Relaxed surfaces of Ba3Ta2O7 (I4/mmm)

Miller indices refer to the conventional cell with roughly a = 4.1 Å, c = 21.6 Å. A slab's termination, or an adsorbate's site, needn't be the most stable one. Unless it was free, the lattice is the bulk crystal's, which may come from another functional.

A (001) slab (3 Ba, 7 O and 2 Ta atoms), relaxed in r2SCAN:
12
Lattice="4.0822 0 0 0 4.0822 0 0 0 24.0223" pbc="T T F"
Ba 2.041 2.041 7.905
O 0 0 7.968
Ta 0 0 9.935
O 2.041 0 9.952
O 0 2.041 9.952
O 0 0 12.011
Ba 2.041 2.041 12.011
Ta 0 0 14.087
O 2.041 0 14.07
O 0 2.041 14.07
O 0 0 16.054
Ba 2.041 2.041 16.118

A (001) slab with H added as an adsorbate (12 Ba, 1 H, 28 O and 8 Ta atoms), relaxed in r2SCAN with the first 28 atoms held:
49
Lattice="8.1645 0 0 0 8.1645 0 0 0 24.0223" pbc="T T F"
O 0 0 6.718
O 4.082 0 6.718
Ba 2.041 2.041 6.655
Ba 6.123 2.041 6.655
O 0 4.082 6.718
O 4.082 4.082 6.718
Ba 2.041 6.123 6.655
Ba 6.123 6.123 6.655
Ta 0 0 8.685
O 2.041 0 8.702
Ta 4.082 0 8.685
O 6.123 0 8.702
O 0 2.041 8.702
O 4.082 2.041 8.702
Ta 0 4.082 8.685
O 2.041 4.082 8.702
Ta 4.082 4.082 8.685
O 6.123 4.082 8.702
O 0 6.123 8.702
O 4.082 6.123 8.702
O 0 0 10.761
O 4.082 0 10.761
Ba 2.041 2.041 10.761
Ba 6.123 2.041 10.761
O 0 4.082 10.761
O 4.082 4.082 10.761
Ba 2.041 6.123 10.761
Ba 6.123 6.123 10.761
O 6.123 0 12.735
Ta 4.089 0 12.824
Ta 8.158 0 12.824
O 4.084 2.043 12.82
O 8.163 2.043 12.82
O 2.041 4.082 12.811
O 6.123 4.082 12.83
O 4.084 6.121 12.82
O 8.163 6.121 12.82
O 2.041 0 12.872
Ta 0.022 4.082 12.86
Ta 4.06 4.082 12.86
O 4.228 0 14.776
O 8.019 0 14.776
Ba 6.123 2.031 14.822
O 4.091 4.082 14.833
O 8.156 4.082 14.833
Ba 6.123 6.134 14.822
Ba 2.041 1.913 15.012
Ba 2.041 6.252 15.012
H 2.041 0 16.805

A (001) slab with H added as an adsorbate (12 Ba, 1 H, 28 O and 8 Ta atoms), relaxed in r2SCAN with the first 28 atoms held:
49
Lattice="8.1645 0 0 0 8.1645 0 0 0 24.0223" pbc="T T F"
O 0 0 6.718
O 4.082 0 6.718
Ba 2.041 2.041 6.655
Ba 6.123 2.041 6.655
O 0 4.082 6.718
O 4.082 4.082 6.718
Ba 2.041 6.123 6.655
Ba 6.123 6.123 6.655
Ta 0 0 8.685
O 2.041 0 8.702
Ta 4.082 0 8.685
O 6.123 0 8.702
O 0 2.041 8.702
O 4.082 2.041 8.702
Ta 0 4.082 8.685
O 2.041 4.082 8.702
Ta 4.082 4.082 8.685
O 6.123 4.082 8.702
O 0 6.123 8.702
O 4.082 6.123 8.702
O 0 0 10.761
O 4.082 0 10.761
Ba 2.041 2.041 10.761
Ba 6.123 2.041 10.761
O 0 4.082 10.761
O 4.082 4.082 10.761
Ba 2.041 6.123 10.761
Ba 6.123 6.123 10.761
Ta 4.085 0.009 12.843
O 6.12 0.002 12.785
O 4.101 2.043 12.826
O 8.157 2.041 12.845
Ta 0.009 4.085 12.843
O 2.043 4.101 12.826
O 6.124 4.082 12.822
O 0.002 6.12 12.785
O 4.082 6.124 12.822
O 2.041 8.157 12.845
Ta 8.162 8.162 12.826
Ta 4.076 4.076 12.858
O 4.104 4.104 14.825
O 8.138 4.134 14.81
Ba 6.116 6.116 14.836
O 4.134 8.138 14.81
O 8.075 8.075 14.771
Ba 6.194 2.012 14.9
Ba 2.012 6.194 14.9
Ba 2.027 2.027 15.015
H 1.309 1.309 17.244
